Relaxed point defects in Zr3Ta3N (Fd-3m)

Each is one defect in a periodic cell, named by the atoms that it adds and removes. Nearby atoms may have rearranged, and its site needn't be the most stable one. Unless it was free, the lattice is the bulk crystal's, which may come from another functional.

One interstitial H atom (HN8Ta24Zr24), relaxed in r2SCAN with the lattice free:
57
Lattice="-6.3188 -0.0031 6.3188 6.3133 0 6.3133 0.0031 12.6405 -0.0031" pbc="T T T"
Zr 1.577 5.572 1.574
Zr -0.752 7.896 1.574
Zr -1.596 11.036 2.348
Ta 0.563 0.565 2.589
N 0.002 9.475 3.149
Ta 0 3.167 3.152
Ta -3.16 6.312 3.161
N 3.155 6.32 3.153
Ta -2.635 3.691 3.682
Ta -0.529 5.788 3.681
Ta 3.684 10.002 3.686
H -0.536 12.098 3.688
Zr 1.578 7.896 3.903
Zr -1.595 0.805 4.747
Zr 2.406 4.738 4.733
Zr 4.732 7.066 4.733
Zr -1.579 8.723 4.731
Zr 0.804 11.036 4.747
Zr -3.908 11.06 4.726
Zr 1.579 1.577 5.557
Zr -4.74 7.898 5.566
Ta -0.53 3.691 5.786
Ta -2.639 5.791 5.791
Ta 5.779 10.002 5.781
Ta 3.687 12.096 5.778
N 0.003 0 6.312
Ta -3.159 3.17 6.311
N 3.157 3.156 6.308
Ta -0.009 6.312 6.312
N 6.312 6.32 6.31
N -3.162 9.477 6.314
Ta 3.152 9.46 6.313
Ta -3.69 0.534 6.841
Ta -5.784 2.637 6.832
Ta 2.625 6.835 6.84
Ta 0.517 8.931 6.848
Zr 4.732 4.738 7.059
Zr -1.575 11.06 7.06
Zr -0.753 1.58 7.888
Zr 3.908 1.577 7.886
Zr 1.576 3.909 7.889
Zr -2.415 7.898 7.892
Zr -4.737 10.228 7.889
Zr 1.582 11.879 7.883
Zr -1.583 4.74 8.722
Ta -3.681 2.637 8.936
Ta 0.52 6.845 8.945
Ta 2.617 8.931 8.948
N 3.153 0 9.462
N -0.002 3.159 9.467
Ta -0.007 9.475 9.472
Ta -3.15 12.636 9.466
Ta -0.53 12.105 9.995
Zr 1.577 1.58 10.218
Zr -1.582 2.407 11.047
Zr 0.743 4.74 11.048
Ta -0.001 12.636 12.615
